Relaxed structures: R-3m RbHoSe2(10-14) on R-3m RbLuSe2(10-14)

1 cell of RbHoSe2(10-14) on 1 of RbLuSe2(10-14), with [1-210] along [1-210]; the film is strained by −0.5% and −1.6% in the plane and +0.4% along its normal. The learned potential PET-MAD placed the film on the substrate, for up to three pairs of terminations. DFT then relaxed up to 6 Å on each side of the interface, with the rest of the substrate held and the rest of the film rigid, and the same atoms of each slab alone.

The interface (6 Ho, 6 Lu, 12 Rb and 24 Se atoms), relaxed in r2SCAN+rVV10:
48
Lattice="4.111 0 0 0 9.2073 0 0 0 48" pbc="T T F"
Se 0.003 2.718 6.787
Rb 2.063 9.156 6.769
Lu 2.056 4.482 7.307
Se 0.002 6.46 7.259
Se 2.057 4.546 9.997
Rb 0.002 1.831 10.056
Lu 4.11 6.516 10.083
Se 2.055 8.411 10.299
Se 0 6.386 12.928
Rb 2.055 3.701 13.158
Lu 2.055 8.305 13.158
Se 0 1.016 13.389
Se 2.055 8.222 15.978
Lu 0 0.933 16.209
Rb 0 5.536 16.209
Se 2.055 2.851 16.44
Se 0.001 0.841 19.033
Lu 2.055 2.758 19.262
Rb 2.055 7.364 19.25
Se 0 4.667 19.496
Se 2.055 2.691 22.088
Rb 0.001 0.012 22.313
Lu 4.11 4.605 22.308
Se 2.055 6.528 22.512
Se 0 4.519 25.138
Rb 2.055 1.873 25.389
Ho 2.055 6.47 25.374
Se 0 8.427 25.608
Se 2.057 6.389 28.245
Rb 0.001 3.74 28.468
Ho 0.001 8.339 28.476
Se 2.057 1.09 28.706
Se 0.002 8.242 31.34
Ho 2.056 1.013 31.566
Rb 2.057 5.619 31.568
Se 4.11 2.994 31.796
Se 2.058 0.909 34.438
Ho 0.001 2.888 34.663
Rb 0.001 7.494 34.666
Se 2.055 4.869 34.893
Se 0.001 2.822 37.587
Rb 2.058 0.228 37.828
Ho 2.055 4.758 37.8
Se 4.109 6.771 37.897
Se 2.057 4.819 40.69
Ho 4.109 6.826 40.659
Rb 0.005 2.154 41.181
Se 2.054 8.649 41.162

The slab of R-3m RbLuSe2(10-14) alone (6 Lu, 6 Rb and 12 Se atoms), relaxed in r2SCAN+rVV10:
24
Lattice="4.111 0 0 0 9.2073 0 0 0 30.24" pbc="T T F"
Se 0.003 2.718 7.225
Rb 2.063 9.156 7.207
Lu 2.056 4.482 7.745
Se 0.002 6.46 7.697
Se 2.057 4.546 10.435
Rb 0.002 1.831 10.495
Lu 4.11 6.516 10.521
Se 2.055 8.411 10.737
Se 0 6.386 13.366
Rb 2.055 3.701 13.597
Lu 2.055 8.305 13.597
Se 0 1.016 13.827
Se 2.055 8.222 16.416
Lu 0 0.933 16.647
Rb 0 5.536 16.647
Se 2.055 2.851 16.878
Se 0.002 0.851 19.501
Lu 2.058 2.732 19.702
Rb 2.057 7.412 19.727
Se 0.003 4.686 19.799
Se 2.06 2.793 22.53
Lu 0.005 4.74 22.475
Rb 0.007 0.085 23.035
Se 2.06 6.501 22.995

The strained slab of R-3m RbHoSe2(10-14) alone (6 Ho, 6 Rb and 12 Se atoms), relaxed in r2SCAN+rVV10:
24
Lattice="4.111 0 0 0 9.2073 0 0 0 30.24" pbc="T T F"
Rb 2.065 1.767 7.078
Se 0.006 4.5 7.123
Ho 2.061 6.31 7.634
Se 0.005 8.298 7.587
Rb 0.005 3.686 10.447
Se 2.06 6.368 10.363
Ho 0.005 8.363 10.465
Se 2.06 1.078 10.672
Se 0.006 8.244 13.347
Ho 2.06 1.015 13.573
Rb 2.06 5.621 13.575
Se 0.003 2.996 13.803
Se 2.061 0.911 16.445
Ho 0.004 2.89 16.67
Rb 0.005 7.496 16.673
Se 2.058 4.871 16.9
Se 0.005 2.824 19.594
Rb 2.061 0.23 19.836
Ho 2.058 4.76 19.807
Se 0.002 6.773 19.904
Se 2.06 4.822 22.698
Ho 0.002 6.828 22.666
Rb 0.009 2.156 23.188
Se 2.058 8.651 23.169
